Relaxed point defects in Sr2Zr7O16 (R-3)

Each is one defect in a periodic cell, named by the atoms that it adds and removes. Nearby atoms may have rearranged, and its site needn't be the most stable one. Unless it was free, the lattice is the bulk crystal's, which may come from another functional.

One interstitial F atom (FO48Sr6Zr21, charge +3), loosely relaxed in r2SCAN:
76
Lattice="-3.2086 -1.8525 -8.9444 9.6257 -5.5574 0 0 -11.1148 0" pbc="T T T"
O 4.114 -11.418 -7.864
O -1.807 -7.397 -7.852
O -2.29 -3.477 -7.912
O 4.06 -14.493 -7.828
O 1.43 -12.93 -7.848
O -2.685 -11.572 -7.753
O 0.865 -8.984 -7.85
O 4.9 -7.153 -7.771
O 0.909 -5.891 -7.821
O 5.491 -16.939 -7.711
O -0.104 -11.121 -6.467
O 3.261 -9.151 -6.52
O 6.455 -14.868 -6.409
O 6.408 -11.094 -6.42
O 3.218 -5.594 -6.377
O -0.013 -3.693 -6.417
Zr 4.407 -15.04 -5.892
Zr 0.829 -12.956 -5.919
Zr 7.215 -12.941 -5.91
Zr 4.404 -10.863 -5.94
Zr 1.192 -9.451 -5.93
Zr 1.187 -5.348 -5.871
Zr -2.021 -3.953 -5.866
Zr -1.993 -10.907 -5.704
Zr 4 -7.367 -5.68
O 2.337 -11.268 -5.369
O 2.233 -14.519 -5.309
O 5.048 -13.045 -5.344
O -0.966 -8.933 -5.296
O 5.447 -8.925 -5.305
O 1.824 -7.512 -5.256
O -0.859 -5.793 -5.318
O -1.425 -1.926 -5.307
O 5.586 -5.809 -5.178
O 4.591 -11.05 -3.75
O 7.862 -16.581 -3.659
O 0.838 -12.702 -3.722
O 7.27 -12.731 -3.732
O 0.943 -9.579 -3.68
O 7.396 -9.595 -3.717
O 1.366 -5.507 -3.682
O 4.215 -3.989 -3.68
O 4.022 -7.166 -3.632
Zr 8.453 -14.526 -3.242
Zr 2.408 -11.132 -3.211
Zr 8.413 -7.66 -3.179
Zr 5.221 -13.166 -3.133
Zr 5.247 -9.076 -3.116
Zr 1.975 -7.639 -3.065
Zr -0.82 -5.567 -3.118
Zr 2.037 -3.494 -3.123
Zr 5.586 -5.531 -3.046
O 3.204 -12.952 -2.636
O 3.209 -9.288 -2.613
O 6.425 -7.41 -2.65
O -0.002 -3.692 -2.597
O 6.488 -14.808 -2.533
O -0.036 -7.434 -2.538
F 8.881 -15.238 -1.247
O 5.51 -12.636 -1.18
O 1.863 -11.129 -1.155
O 8.192 -11.135 -1.173
O 5.538 -9.549 -1.167
O 2.36 -4.02 -1.176
O 2.277 -7.126 -1.123
O 8.652 -7.147 -1.148
O 5.001 -5.577 -1.11
Zr 0.178 -0.311 -0.217
Sr 3.287 -9.252 -0.083
Sr 6.353 -7.462 -0.076
Sr -0.003 -3.783 -0.058
Sr 6.321 -14.75 -0.029
Sr 3.279 -13.003 -0.033
Sr 9.603 -12.873 -0.018
Zr 6.419 -11.115 -0.027
Zr 3.189 -5.557 -0.023

One interstitial F atom (FO48Sr6Zr21, charge +2, atomic moments summing to 0.9 μB), loosely relaxed in r2SCAN:
76
Lattice="-3.2086 -1.8525 -8.9444 9.6257 -5.5574 0 0 -11.1148 0" pbc="T T T"
Zr 6.379 -18.466 -8.9
Sr -0.042 -11.068 -8.884
Sr -3.131 -9.318 -8.856
Sr 3.184 -9.189 -8.883
Zr 0.007 -7.395 -8.918
Sr 3.201 -5.553 -8.922
Sr -3.046 -5.406 -8.891
Sr -0.065 -3.691 -8.896
Zr 2.937 -13.054 -8.842
O 4.006 -14.479 -7.782
O 1.299 -12.925 -7.758
O 0.86 -8.93 -7.759
O 4.625 -7.364 -7.756
O -1.79 -7.347 -7.798
O 0.907 -5.834 -7.812
O -2.354 -3.338 -7.752
O -2.307 -11.415 -7.748
F 3.979 -11.42 -7.682
O 6.378 -14.793 -6.362
O 6.345 -11.071 -6.355
O -0.011 -11.088 -6.287
O 3.231 -9.269 -6.342
O 3.22 -5.531 -6.345
O -0.028 -3.667 -6.311
Zr 7.211 -12.949 -5.866
Zr 1.233 -5.307 -5.898
Zr 4.362 -15.005 -5.815
Zr -2.027 -10.884 -5.787
Zr 1.179 -9.443 -5.814
Zr 4.031 -7.377 -5.8
Zr -2.072 -3.847 -5.83
Zr 0.775 -12.922 -5.747
Zr 4.418 -10.848 -5.635
O 2.236 -14.46 -5.262
O -0.854 -5.796 -5.349
O 4.983 -12.993 -5.235
O 2.353 -11.326 -5.194
O -0.998 -8.923 -5.249
O 5.423 -8.923 -5.167
O 1.833 -7.459 -5.25
O 5.556 -5.776 -5.221
O -1.42 -1.888 -5.206
O 7.253 -12.715 -3.701
O 1.395 -5.457 -3.716
O 7.792 -16.566 -3.602
O 0.812 -12.739 -3.596
O 4.623 -11.011 -3.576
O 7.398 -9.569 -3.645
O 0.946 -9.513 -3.606
O 4.042 -7.14 -3.595
O 4.173 -3.988 -3.638
Zr -0.74 -5.569 -3.339
Zr 8.429 -14.566 -3.061
Zr 5.192 -13.177 -3.071
Zr 2.018 -3.479 -3.058
Zr 2.328 -11.094 -3.01
Zr 5.223 -8.997 -2.981
Zr 2.01 -7.591 -3.043
Zr 8.418 -7.626 -3.007
Zr 5.585 -5.54 -3.046
O 3.189 -12.939 -2.58
O 6.403 -14.773 -2.505
O 3.198 -9.247 -2.498
O 6.416 -7.39 -2.519
O -0.038 -7.311 -2.508
O -0.028 -3.766 -2.48
O 7.547 -11.228 -1.636
O 8.754 -15.075 -1.096
O 1.745 -11.122 -1.081
O 2.289 -7.062 -1.099
O 8.709 -7.081 -1.066
O 4.991 -5.568 -1.092
O 2.348 -3.975 -1.114
O 5.384 -12.668 -1.047
O 5.53 -9.513 -1.001
O 8.314 -10.972 -0.557

One interstitial F atom (FO96Sr12Zr42, charge -1), relaxed in r2SCAN:
151
Lattice="6.4171 -11.1148 0 -3.2086 -9.2623 8.9444 -9.6257 -1.8525 -8.9444" pbc="T T T"
Zr -6.413 -7.413 -8.937
O -5.546 -8.975 -7.81
O -8.776 -3.415 -7.817
O -3.198 -9.259 -6.388
O -6.419 -3.705 -6.432
O -6.413 -11.113 -6.349
O -9.62 -5.56 -6.349
Zr -5.585 -12.958 -5.854
Zr -1.995 -10.919 -5.854
Zr -5.22 -9.481 -5.853
Zr -8.431 -3.909 -5.867
Zr -8.8 -7.407 -5.85
Zr -5.226 -5.376 -5.841
O -4.18 -14.504 -5.281
O -1.39 -13.044 -5.291
O -4.047 -11.356 -5.274
O -7.39 -8.95 -5.274
O -4.598 -7.482 -5.281
O -7.262 -5.801 -5.277
O -4.299 -3.525 -5.201
O -5.022 -16.601 -3.674
O -2.23 -15.136 -3.682
O -5.562 -12.725 -3.666
O 0.863 -12.727 -3.697
O -8.232 -11.046 -3.669
O -1.804 -11.032 -3.673
O -5.442 -9.58 -3.671
O -8.786 -7.167 -3.67
O -2.37 -7.16 -3.677
O -2.241 -3.999 -3.695
O 0.951 -9.533 -3.623
O -5.049 -5.522 -3.625
Zr -4.377 -14.608 -3.093
Zr -7.595 -13.162 -3.067
Zr -1.172 -13.159 -3.12
Zr -4.041 -11.122 -3.07
Zr 2.38 -11.11 -3.082
Zr -7.595 -9.071 -3.067
Zr -1.173 -9.032 -3.088
Zr -10.827 -7.617 -3.096
Zr -4.413 -7.61 -3.084
Zr -7.248 -5.571 -3.088
Zr -0.847 -5.542 -3.113
Zr -4.4 -3.493 -3.085
O -6.411 -14.827 -2.557
O -0.004 -14.816 -2.55
O -3.191 -12.966 -2.603
O -9.628 -9.263 -2.552
O -3.204 -9.26 -2.55
O -6.429 -7.427 -2.582
O -0.012 -7.376 -2.588
O -3.21 -1.849 -2.59
O -4.056 -15.129 -1.154
O -0.89 -12.622 -1.158
O -4.138 -18.191 -1.145
O -7.854 -16.717 -1.146
O -1.433 -16.698 -1.142
O -7.304 -12.622 -1.129
O -11.072 -11.145 -1.146
O -4.659 -11.144 -1.133
O 1.791 -11.134 -1.117
O -7.27 -9.595 -1.131
O -0.85 -9.543 -1.135
O -4.115 -7.067 -1.146
O 2.286 -7.087 -1.128
O -1.438 -5.57 -1.146
O -4.078 -3.992 -1.119
O -0.92 -1.528 -1.12
Sr -6.421 -18.532 0.001
Zr -3.207 -16.677 -0.001
Sr -6.412 -14.847 -0.025
Sr 0.003 -14.812 -0.007
Sr -9.642 -12.978 -0.014
Sr -3.18 -12.98 -0.025
Sr 3.21 -12.962 0.007
Zr 0.004 -11.107 -0.003
Sr -9.649 -9.252 -0.02
Sr 3.21 -9.262 -0.007
Sr -3.182 -9.247 -0.021
Sr -6.415 -7.39 -0.015
Sr -0.003 -7.398 0.004
Zr -3.207 -5.549 -0.007
Sr -0.003 -3.707 -0.004
Zr -0.005 0 -0.004
Zr -6.412 -11.118 0.09
O -5.447 -12.826 0.984
O -8.377 -11.095 0.985
O -5.416 -9.428 0.988
O -5.508 -20.701 1.133
O -2.356 -18.231 1.128
O -4.991 -16.645 1.127
O -8.703 -15.162 1.132
O -2.28 -15.158 1.127
O 0.863 -12.668 1.139
O -1.768 -11.076 1.132
O 4.633 -11.079 1.137
O 0.923 -9.578 1.137
O -2.338 -7.107 1.131
O -4.984 -5.511 1.129
O 1.431 -5.532 1.139
O -2.283 -4.027 1.134
F -6.418 -11.12 2.416
O -3.203 -12.969 2.513
O -6.415 -7.404 2.512
O -3.194 -20.393 2.596
O -6.409 -14.796 2.594
O 0 -14.818 2.593
O 3.211 -12.967 2.551
O -3.229 -9.266 2.592
O -0.007 -7.411 2.557
Zr -5.25 -13.095 3.001
Zr -8.712 -11.129 3
Zr -5.28 -9.112 3.004
Zr -2.043 -18.716 3.102
Zr 0.828 -16.673 3.079
Zr -5.584 -16.64 3.084
Zr -2.019 -14.61 3.079
Zr 4.412 -14.616 3.086
Zr 1.184 -13.181 3.092
Zr -2.353 -11.1 3.101
Zr 1.201 -9.053 3.088
Zr -2.049 -7.63 3.084
O -4.174 -18.2 3.664
O -1.39 -16.743 3.668
O -4.047 -15.058 3.653
O 2.367 -15.062 3.664
O -0.969 -12.652 3.67
O -4.423 -11.218 3.742
O 1.824 -11.189 3.673
O -0.844 -9.507 3.664
O -7.32 -9.334 3.742
O -4.186 -7.092 3.654
O -1.399 -5.633 3.664
O 0.839 -16.43 5.266
O -1.819 -14.737 5.266
O 0.974 -13.288 5.277
O -2.316 -10.872 5.32
O -5.038 -9.197 5.252
O -2.235 -7.733 5.268
Zr 2.018 -18.33 5.831
Zr 2.378 -14.836 5.847
Zr -1.207 -16.866 5.861
Zr -1.175 -12.753 5.86
Zr -4.399 -11.32 5.861
Zr -0.827 -9.284 5.859
O 3.202 -16.683 6.337
O 0.002 -18.516 6.395
O -3.206 -12.966 6.399
O 0.023 -11.121 6.368
O 2.344 -18.826 7.797
O -0.867 -13.278 7.808

One interstitial F atom (FO96Sr12Zr42, charge +1), loosely relaxed in r2SCAN:
151
Lattice="6.4171 -11.1148 0 -3.2086 -9.2623 8.9444 -9.6257 -1.8525 -8.9444" pbc="T T T"
O -5.605 -8.944 -7.797
O -8.743 -3.41 -7.81
O -3.232 -9.25 -6.397
O -9.602 -5.56 -6.352
O -6.375 -3.736 -6.411
O -6.417 -11.116 -6.348
Zr -5.582 -12.96 -5.854
Zr -2.022 -10.909 -5.858
Zr -8.416 -3.918 -5.864
Zr -5.253 -9.472 -5.844
Zr -8.817 -7.415 -5.831
Zr -5.186 -5.318 -5.691
O -4.162 -14.498 -5.287
O -1.36 -13.058 -5.28
O -4.053 -11.357 -5.277
O -7.398 -8.946 -5.273
O -4.618 -7.457 -5.273
O -7.237 -5.803 -5.265
O -4.996 -16.598 -3.685
O -2.235 -15.139 -3.67
O -5.565 -12.721 -3.665
O -1.821 -11.053 -3.677
O -8.232 -11.047 -3.661
O -5.446 -9.579 -3.671
O 0.974 -9.574 -3.675
O -8.782 -7.163 -3.667
O -2.393 -7.17 -3.678
O 0.851 -12.714 -3.647
O -5.009 -5.469 -3.642
O -2.234 -4.007 -3.647
Zr -4.376 -14.609 -3.099
Zr -7.607 -13.176 -3.083
Zr -1.191 -13.171 -3.084
Zr -4.042 -11.141 -3.087
Zr 2.381 -11.115 -3.081
Zr -7.597 -9.055 -3.085
Zr -1.201 -9.064 -3.093
Zr -10.819 -7.616 -3.083
Zr -4.401 -7.635 -3.07
Zr -7.275 -5.565 -3.063
Zr -0.842 -5.568 -3.075
Zr -4.383 -3.449 -3.04
O -6.407 -14.832 -2.592
O -3.199 -12.97 -2.587
O -9.623 -9.264 -2.552
O -6.419 -7.406 -2.598
O -0.04 -7.423 -2.632
O -3.194 -1.834 -2.568
O -3.216 -9.277 -2.541
O -6.416 -3.709 -2.548
O -4.13 -18.197 -1.129
O -1.434 -16.704 -1.124
O -4.059 -15.105 -1.134
O -7.321 -12.651 -1.122
O -0.912 -12.649 -1.13
O -4.64 -11.154 -1.132
O -11.044 -11.148 -1.128
O 1.778 -11.149 -1.131
O -7.28 -9.553 -1.131
O -0.875 -9.581 -1.143
O 2.09 -7.167 -1.079
O -4.127 -7.09 -1.133
O -1.446 -5.594 -1.132
O -4.076 -3.981 -1.108
O -0.91 -1.532 -1.123
O -7.602 -16.482 -0.786
Sr -6.409 -18.551 0.012
Zr -3.211 -16.674 0.012
Sr -0.002 -14.825 0.006
Sr -6.263 -14.71 0.001
Sr -3.172 -12.953 0.014
Sr 3.209 -12.958 0.025
Sr -9.636 -12.928 -0.016
Zr -6.413 -11.096 0.004
Zr 0.003 -11.118 -0.002
Sr -9.626 -9.263 -0.005
Sr -3.217 -9.274 0.006
Sr 3.192 -9.283 0.001
Sr -0.09 -7.458 0.018
Sr -6.419 -7.407 0.004
Zr 3.047 -5.689 -0.039
Zr -3.221 -5.56 0.013
Sr -0.009 -3.701 -0.002
O -5.504 -20.701 1.137
O -2.353 -18.239 1.126
O -2.291 -15.146 1.141
O 0.862 -12.681 1.139
O -8.194 -11.087 1.141
O -1.772 -11.095 1.142
O 4.644 -11.086 1.139
O -5.5 -9.581 1.131
O 0.906 -9.606 1.148
O -2.374 -7.115 1.148
O -4.998 -5.533 1.12
O 1.387 -5.542 1.129
O -2.283 -4.035 1.139
O -4.972 -16.628 1.152
F -8.792 -15.148 1.18
O -5.533 -12.635 1.161
O -6.464 -14.802 2.547
O -6.436 -7.424 2.548
O -3.217 -20.385 2.591
O 0.004 -14.83 2.609
O -3.2 -12.971 2.566
O 3.212 -12.972 2.564
O -3.209 -9.281 2.593
O -0.01 -7.419 2.561
Zr -2.046 -18.746 3.076
Zr -5.598 -16.655 3.084
Zr 0.8 -16.699 3.068
Zr -2.013 -14.632 3.091
Zr 4.438 -14.607 3.081
Zr -5.222 -13.171 3.105
Zr 1.173 -13.17 3.081
Zr -8.792 -11.102 3.093
Zr -2.371 -11.109 3.095
Zr -5.219 -9.066 3.091
Zr 1.191 -9.069 3.09
Zr -2.043 -7.632 3.098
O -4.18 -7.116 3.648
O -4.204 -18.219 3.662
O -1.445 -16.755 3.654
O 2.384 -15.059 3.691
O -4.084 -15.045 3.671
O -7.393 -12.661 3.718
O -0.967 -12.661 3.687
O -4.602 -11.193 3.683
O 1.813 -11.194 3.679
O -7.264 -9.518 3.668
O -0.846 -9.516 3.678
O -1.383 -5.633 3.667
O 0.817 -16.514 5.179
O -1.817 -14.766 5.286
O 0.97 -13.303 5.292
O -2.359 -10.881 5.286
O -5.035 -9.179 5.279
O -2.238 -7.73 5.278
Zr -1.236 -16.904 5.839
Zr 2.394 -14.837 5.764
Zr 2.017 -18.309 5.852
Zr -1.173 -12.771 5.861
Zr -4.391 -11.317 5.87
Zr -0.829 -9.277 5.86
O 3.223 -16.659 6.318
O -0.011 -18.515 6.425
O -3.195 -12.977 6.409
O 0.004 -11.128 6.359
O 1.198 -15.551 7.375
O 2.356 -18.827 7.803
O -0.821 -13.279 7.84
Zr -3.208 -9.261 8.942

One interstitial F atom (FO96Sr12Zr42, atomic moments summing to 0.9 μB), loosely relaxed in r2SCAN:
151
Lattice="6.4171 -11.1148 0 -3.2086 -9.2623 8.9444 -9.6257 -1.8525 -8.9444" pbc="T T T"
O -5.561 -8.969 -7.814
O -8.8 -3.412 -7.813
O -6.415 -3.705 -6.688
O -6.413 -11.114 -6.351
O -3.215 -9.26 -6.397
O -9.611 -5.542 -6.348
Zr -5.573 -12.956 -5.857
Zr -2.009 -10.92 -5.861
Zr -5.237 -9.467 -5.852
Zr -8.787 -7.389 -5.86
Zr -5.248 -5.315 -5.863
Zr -8.395 -3.913 -5.867
O -4.172 -14.503 -5.271
O -1.448 -13.025 -5.328
O -4.055 -11.348 -5.275
O -7.388 -8.949 -5.278
O -4.603 -7.477 -5.27
O -7.247 -5.857 -5.325
F -6.417 -3.705 -4.473
O -5.029 -16.599 -3.666
O -5.564 -12.723 -3.667
O -8.234 -11.031 -3.674
O -1.814 -11.047 -3.675
O -5.441 -9.571 -3.664
O 0.971 -9.575 -3.666
O -8.777 -7.163 -3.673
O -2.362 -7.176 -3.669
O -2.245 -4.021 -3.673
O -2.279 -15.176 -3.62
O 0.829 -12.667 -3.621
O -4.97 -5.5 -3.617
Zr -4.375 -14.609 -3.084
Zr -7.601 -13.167 -3.1
Zr -1.169 -13.209 -3.082
Zr -4.021 -11.126 -3.091
Zr 2.369 -11.135 -3.085
Zr -1.18 -9.057 -3.093
Zr -7.595 -9.032 -3.094
Zr -10.818 -7.606 -3.092
Zr -4.408 -7.604 -3.083
Zr -0.845 -5.568 -3.088
Zr -7.227 -5.521 -3.078
Zr -4.44 -3.497 -3.078
O -3.19 -12.97 -2.598
O -9.623 -9.257 -2.552
O -6.422 -7.39 -2.598
O -0.005 -7.41 -2.592
O -3.224 -1.867 -2.596
O -6.417 -14.819 -2.55
O -3.202 -9.265 -2.547
O -0.003 -14.819 -2.257
O -11.059 -11.148 -1.152
O -4.133 -18.196 -1.132
O -7.85 -16.704 -1.136
O -1.452 -16.739 -1.135
O -4.078 -15.111 -1.119
O -7.336 -12.629 -1.148
O -0.935 -12.607 -1.137
O -4.628 -11.148 -1.136
O 1.789 -11.144 -1.118
O -7.273 -9.551 -1.138
O -0.857 -9.556 -1.131
O -4.128 -7.09 -1.118
O 2.288 -7.087 -1.134
O -1.433 -5.591 -1.132
O -4.035 -3.998 -1.131
O -0.925 -1.52 -1.14
Sr -9.626 -12.965 -0.112
Sr -6.42 -18.526 0.006
Zr -3.219 -16.674 0.004
Sr -6.417 -14.814 -0.002
Sr -3.209 -12.972 0.002
Sr 3.207 -12.964 0.005
Zr -6.407 -11.111 -0.004
Zr 0.006 -11.111 0
Sr -9.63 -9.261 -0.005
Sr -3.206 -9.26 -0.006
Sr 3.208 -9.266 -0.003
Sr -6.413 -7.41 0.005
Sr 0 -7.407 0.004
Zr -3.209 -5.561 0.003
Zr 3.202 -5.562 0
Sr 0.001 -3.708 -0.005
Sr 0 -14.822 0.112
O -5.497 -20.697 1.118
O -2.353 -18.235 1.138
O -4.999 -16.638 1.136
O -8.691 -15.18 1.138
O -2.291 -15.158 1.148
O -5.549 -12.675 1.119
O 0.86 -12.673 1.148
O -1.775 -11.083 1.136
O 4.641 -11.081 1.132
O -8.175 -11.047 1.135
O -5.493 -9.59 1.132
O 0.919 -9.584 1.134
O -2.339 -7.117 1.133
O 1.419 -5.528 1.118
O -2.285 -4.036 1.14
O -4.983 -5.524 1.152
O -3.209 -12.967 2.55
O -3.204 -20.397 2.598
O -6.436 -14.816 2.598
O -0.002 -14.821 2.632
O 3.216 -12.965 2.551
O -3.209 -9.26 2.593
O -6.42 -7.415 2.551
O 0.003 -7.408 2.552
Zr -2.031 -18.754 3.093
Zr -5.605 -16.66 3.091
Zr 0.83 -16.673 3.106
Zr -2.025 -14.62 3.1
Zr 4.422 -14.608 3.093
Zr -5.251 -13.177 3.084
Zr 1.192 -13.178 3.101
Zr -8.817 -11.15 3.078
Zr -2.384 -11.105 3.089
Zr -5.225 -9.065 3.092
Zr 1.205 -9.052 3.088
Zr -2.024 -7.619 3.085
O -7.347 -12.61 3.62
O -4.185 -18.215 3.664
O -1.392 -16.755 3.674
O -4.062 -15.063 3.668
O 2.37 -15.059 3.672
O -0.975 -12.651 3.671
O -4.597 -11.187 3.666
O 1.827 -11.188 3.67
O -7.265 -9.509 3.674
O -0.844 -9.504 3.663
O -4.185 -7.098 3.675
O -1.389 -5.626 3.666
O 0.844 -16.43 5.281
O -1.827 -14.746 5.275
O 0.975 -13.284 5.274
O -2.371 -10.876 5.272
O -5.029 -9.193 5.279
O -2.233 -7.722 5.27
Zr -1.193 -12.756 5.843
Zr -0.83 -9.262 5.838
Zr 2.023 -18.315 5.86
Zr -1.205 -16.882 5.856
Zr 2.384 -14.829 5.855
Zr -4.423 -11.325 5.851
O 0.001 -11.114 6.313
O -0.003 -18.525 6.393
O 3.209 -16.675 6.352
O -3.217 -12.968 6.394
O 2.338 -18.816 7.812
O -0.861 -13.262 7.797
Zr -3.209 -9.259 8.941
